Relaxed crystal structures

Bi7Ge8NbTe20 (Cm), relaxed in r2SCAN+rVV10:
{"group": "Cm", "cell": {"a": 15.016, "b": 8.568, "c": 17.264, "beta": 90.07}, "sites": [["Bi", "2a", 0, 0, 0], ["Bi", "2a", 0.0003, 0, 0.3696], ["Bi", "2a", 0.4987, 0, 0.9984], ["Bi", "4b", 0.251, 0.2493, 0.999], ["Bi", "4b", 0.2543, 0.2476, 0.3679], ["Ge", "2a", 0.1557, 0, 0.782], ["Ge", "2a", 0.3273, 0, 0.5842], ["Ge", "2a", 0.6593, 0, 0.7812], ["Ge", "2a", 0.8229, 0, 0.5889], ["Ge", "4b", 0.0801, 0.2536, 0.5841], ["Ge", "4b", 0.412, 0.2522, 0.7798], ["Nb", "2a", 0.5071, 0, 0.3769], ["Te", "2a", 0.0059, 0, 0.681], ["Te", "2a", 0.1722, 0, 0.1003], ["Te", "2a", 0.1748, 0, 0.4905], ["Te", "2a", 0.3409, 0, 0.8758], ["Te", "2a", 0.354, 0, 0.2791], ["Te", "2a", 0.5086, 0, 0.6835], ["Te", "2a", 0.6663, 0, 0.4874], ["Te", "2a", 0.6715, 0, 0.0999], ["Te", "2a", 0.8407, 0, 0.2666], ["Te", "2a", 0.8416, 0, 0.8762], ["Te", "4b", 0.0847, 0.2678, 0.2791], ["Te", "4b", 0.0907, 0.2493, 0.8762], ["Te", "4b", 0.2586, 0.2516, 0.6811], ["Te", "4b", 0.4219, 0.2487, 0.1009], ["Te", "4b", 0.4326, 0.23, 0.4833]]}

Bi8Ge7TcTe20 (P1), relaxed in r2SCAN+rVV10:
{"group": "P1", "cell": {"a": 8.604, "b": 8.617, "c": 17.362, "alpha": 89.93, "beta": 89.93, "gamma": 60.22}, "sites": [["Bi", "1a", 0, 0, 0.3124], ["Bi", "1a", 0.0032, -0.0027, 0.6856], ["Bi", "1a", 0.0005, 0.4979, 0.3123], ["Bi", "1a", 0.0021, 0.4962, 0.6855], ["Bi", "1a", 0.5033, 0.0005, 0.3125], ["Bi", "1a", 0.5046, -0.0019, 0.6859], ["Bi", "1a", 0.4971, 0.5048, 0.3079], ["Bi", "1a", 0.5002, 0.4998, 0.6876], ["Tc", "1a", 0.1629, 0.1717, 0.0948], ["Ge", "1a", 0.3435, 0.8154, 0.901], ["Ge", "1a", 0.1838, 0.6582, 0.0969], ["Ge", "1a", 0.3455, 0.3207, 0.9017], ["Ge", "1a", 0.6753, 0.1496, 0.095], ["Ge", "1a", 0.8361, 0.8298, 0.9038], ["Ge", "1a", 0.6749, 0.6566, 0.096], ["Ge", "1a", 0.85, 0.3231, 0.9029], ["Te", "1a", -0.0028, 0.0111, 0.0018], ["Te", "1a", 0.1619, 0.1724, 0.4136], ["Te", "1a", 0.3306, 0.838, 0.5853], ["Te", "1a", 0.1622, 0.1739, 0.807], ["Te", "1a", 0.3249, 0.845, 0.1882], ["Te", "1a", -0.003, 0.4997, 0.0018], ["Te", "1a", 0.1628, 0.6722, 0.4118], ["Te", "1a", 0.3304, 0.3383, 0.5852], ["Te", "1a", 0.1605, 0.6742, 0.8081], ["Te", "1a", 0.3236, 0.338, 0.1879], ["Te", "1a", 0.4883, 0.0111, 0.0016], ["Te", "1a", 0.6614, 0.1747, 0.4117], ["Te", "1a", 0.8307, 0.8376, 0.5845], ["Te", "1a", 0.6624, 0.1725, 0.8085], ["Te", "1a", 0.8266, 0.8405, 0.1913], ["Te", "1a", 0.4939, 0.508, -0.001], ["Te", "1a", 0.6615, 0.6724, 0.4118], ["Te", "1a", 0.8279, 0.3386, 0.5853], ["Te", "1a", 0.6622, 0.6736, 0.8082], ["Te", "1a", 0.8354, 0.3369, 0.1877]]}

AgBi7Ge8Te20 (P1), relaxed in r2SCAN+rVV10:
{"group": "P1", "cell": {"a": 8.628, "b": 8.513, "c": 17.275, "alpha": 89.7, "beta": 88.91, "gamma": 60.03}, "sites": [["Ag", "1a", 0.0177, 0.9986, 0.3152], ["Bi", "1a", 0.007, -0.0023, 0.6875], ["Bi", "1a", 0.0085, 0.4954, 0.3209], ["Bi", "1a", 0.007, 0.4978, 0.6829], ["Bi", "1a", 0.4985, 0.0017, 0.3203], ["Bi", "1a", 0.5047, 0, 0.6829], ["Bi", "1a", 0.5, 0.4975, 0.3193], ["Bi", "1a", 0.505, 0.4976, 0.6829], ["Ge", "1a", 0.1788, 0.1594, 0.102], ["Ge", "1a", 0.3492, 0.8274, 0.9039], ["Ge", "1a", 0.1757, 0.6667, 0.1024], ["Ge", "1a", 0.3536, 0.3256, 0.9073], ["Ge", "1a", 0.6844, 0.1599, 0.1001], ["Ge", "1a", 0.8469, 0.8279, 0.9034], ["Ge", "1a", 0.694, 0.6559, 0.1061], ["Ge", "1a", 0.8446, 0.3296, 0.9037], ["Te", "1a", -0.0091, 0.0005, -0.0019], ["Te", "1a", 0.1607, 0.1663, 0.4165], ["Te", "1a", 0.3305, 0.8361, 0.5818], ["Te", "1a", 0.1583, 0.1687, 0.8061], ["Te", "1a", 0.2997, 0.8468, 0.1979], ["Te", "1a", -0.0138, 0.5026, 0], ["Te", "1a", 0.1558, 0.6776, 0.413], ["Te", "1a", 0.3353, 0.3343, 0.5792], ["Te", "1a", 0.1583, 0.6669, 0.8061], ["Te", "1a", 0.3241, 0.3343, 0.1927], ["Te", "1a", 0.4898, 0.0002, -0.0003], ["Te", "1a", 0.6896, 0.1513, 0.4057], ["Te", "1a", 0.8335, 0.8357, 0.5816], ["Te", "1a", 0.6584, 0.1677, 0.8065], ["Te", "1a", 0.8271, 0.8349, 0.1922], ["Te", "1a", 0.4898, 0.5014, -0.0006], ["Te", "1a", 0.6583, 0.6663, 0.4198], ["Te", "1a", 0.8341, 0.3319, 0.5817], ["Te", "1a", 0.6606, 0.6668, 0.8055], ["Te", "1a", 0.8284, 0.328, 0.1934]]}

Bi8Ge7RuTe20 (Cm), relaxed in r2SCAN+rVV10:
{"group": "Cm", "cell": {"a": 14.895, "b": 8.566, "c": 17.349, "beta": 90.12}, "sites": [["Bi", "2a", 0, 0, 0], ["Bi", "2a", 0.0007, 0, 0.6201], ["Bi", "2a", 0.4984, 0, 0.6281], ["Bi", "2a", 0.5001, 0, 0.9982], ["Bi", "4b", 0.2493, 0.2503, 0.6204], ["Bi", "4b", 0.2514, 0.2524, 1], ["Ge", "2a", 0.1666, 0, 0.4181], ["Ge", "2a", 0.3411, 0, 0.2122], ["Ge", "2a", 0.6758, 0, 0.4009], ["Ge", "4b", 0.0879, 0.2477, 0.2127], ["Ge", "4b", 0.4195, 0.253, 0.4006], ["Ru", "2a", 0.8316, 0, 0.2102], ["Te", "2a", 0.1622, 0, 0.1189], ["Te", "2a", 0.1632, 0, 0.7235], ["Te", "2a", 0.3279, 0, 0.5001], ["Te", "2a", 0.3325, 0, 0.8998], ["Te", "2a", 0.4953, 0, 0.3098], ["Te", "2a", 0.6639, 0, 0.7243], ["Te", "2a", 0.6741, 0, 0.1265], ["Te", "2a", 0.8291, 0, 0.5014], ["Te", "2a", 0.8302, 0, 0.8964], ["Te", "2a", 0.9799, 0, 0.2998], ["Te", "4b", 0.0791, 0.2523, 0.8985], ["Te", "4b", 0.0801, 0.2466, 0.4983], ["Te", "4b", 0.2544, 0.2758, 0.2991], ["Te", "4b", 0.4074, 0.2652, 0.1251], ["Te", "4b", 0.4125, 0.2519, 0.7237]]}

Bi7Ge8TaTe20 (Cm), relaxed in r2SCAN+rVV10:
{"group": "Cm", "cell": {"a": 15.037, "b": 8.568, "c": 17.24, "beta": 90.15}, "sites": [["Bi", "2a", 0, 0, 0], ["Bi", "2a", 0.0001, 0, 0.37], ["Bi", "2a", 0.4986, 0, 0.9984], ["Bi", "4b", 0.2513, 0.2492, 0.9988], ["Bi", "4b", 0.2548, 0.2478, 0.3677], ["Ge", "2a", 0.1553, 0, 0.7824], ["Ge", "2a", 0.3273, 0, 0.5842], ["Ge", "2a", 0.6592, 0, 0.7809], ["Ge", "2a", 0.8232, 0, 0.5897], ["Ge", "4b", 0.0811, 0.2544, 0.5835], ["Ge", "4b", 0.4126, 0.2527, 0.7794], ["Ta", "2a", 0.5067, 0, 0.376], ["Te", "2a", 0.0053, 0, 0.6803], ["Te", "2a", 0.1725, 0, 0.1004], ["Te", "2a", 0.1751, 0, 0.4903], ["Te", "2a", 0.3408, 0, 0.8753], ["Te", "2a", 0.3563, 0, 0.2802], ["Te", "2a", 0.5089, 0, 0.6832], ["Te", "2a", 0.6638, 0, 0.4855], ["Te", "2a", 0.6717, 0, 0.0996], ["Te", "2a", 0.8408, 0, 0.2665], ["Te", "2a", 0.8418, 0, 0.876], ["Te", "4b", 0.0839, 0.2709, 0.2803], ["Te", "4b", 0.0905, 0.2492, 0.876], ["Te", "4b", 0.2585, 0.2522, 0.6807], ["Te", "4b", 0.422, 0.2486, 0.1009], ["Te", "4b", 0.4337, 0.2278, 0.4819]]}

Bi8Ge7MoTe20 (Cm), relaxed in r2SCAN+rVV10:
{"group": "Cm", "cell": {"a": 14.942, "b": 8.64, "c": 17.273, "beta": 90.03}, "sites": [["Bi", "2a", 0, 0, 0], ["Bi", "2a", 0.0002, 0, 0.364], ["Bi", "2a", 0.4994, 0, 0.3717], ["Bi", "2a", 0.4994, 0, 0.9942], ["Bi", "4b", 0.2494, 0.2511, 0.3713], ["Bi", "4b", 0.2493, 0.2511, 0.9937], ["Ge", "2a", 0.1625, 0, 0.5869], ["Ge", "2a", 0.3332, 0, 0.7907], ["Ge", "2a", 0.8281, 0, 0.7771], ["Ge", "4b", 0.0817, 0.2501, 0.7763], ["Ge", "4b", 0.4144, 0.2478, 0.5861], ["Mo", "2a", 0.6671, 0, 0.5839], ["Te", "2a", 0.0012, 0, 0.6818], ["Te", "2a", 0.168, 0, 0.2686], ["Te", "2a", 0.1682, 0, 0.8723], ["Te", "2a", 0.3336, 0, 0.0946], ["Te", "2a", 0.3345, 0, 0.4912], ["Te", "2a", 0.5094, 0, 0.6766], ["Te", "2a", 0.6673, 0, 0.2696], ["Te", "2a", 0.6674, 0, 0.8727], ["Te", "2a", 0.8293, 0, 0.4946], ["Te", "2a", 0.8331, 0, 0.0964], ["Te", "4b", 0.0846, 0.2518, 0.0964], ["Te", "4b", 0.0866, 0.257, 0.4943], ["Te", "4b", 0.2464, 0.2635, 0.6766], ["Te", "4b", 0.4171, 0.2493, 0.2685], ["Te", "4b", 0.4171, 0.2487, 0.872]]}

Bi7AuGe8Te20 (Cm), relaxed in r2SCAN+rVV10:
{"group": "Cm", "cell": {"a": 14.99, "b": 8.543, "c": 17.425, "beta": 91.38}, "sites": [["Bi", "2a", 0, 0, 0], ["Bi", "2a", 0.0084, 0, 0.6275], ["Bi", "2a", 0.4995, 0, 0.0029], ["Bi", "4b", 0.2515, 0.2494, 0.0007], ["Bi", "4b", 0.2598, 0.2458, 0.6326], ["Au", "2a", 0.5082, 0, 0.6151], ["Ge", "2a", 0.1605, 0, 0.2187], ["Ge", "2a", 0.3356, 0, 0.4142], ["Ge", "2a", 0.6645, 0, 0.2166], ["Ge", "2a", 0.8294, 0, 0.4093], ["Ge", "4b", 0.0901, 0.2574, 0.4156], ["Ge", "4b", 0.4191, 0.2525, 0.2192], ["Te", "2a", 0.0159, 0, 0.3153], ["Te", "2a", 0.1664, 0, 0.8998], ["Te", "2a", 0.183, 0, 0.5072], ["Te", "2a", 0.3325, 0, 0.7357], ["Te", "2a", 0.3451, 0, 0.123], ["Te", "2a", 0.5149, 0, 0.3146], ["Te", "2a", 0.6702, 0, 0.9006], ["Te", "2a", 0.687, 0, 0.5018], ["Te", "2a", 0.8436, 0, 0.1232], ["Te", "2a", 0.8518, 0, 0.7304], ["Te", "4b", 0.0863, 0.286, 0.7129], ["Te", "4b", 0.0943, 0.2502, 0.1226], ["Te", "4b", 0.2666, 0.2518, 0.3162], ["Te", "4b", 0.4197, 0.2484, 0.8996], ["Te", "4b", 0.4414, 0.2258, 0.5164]]}
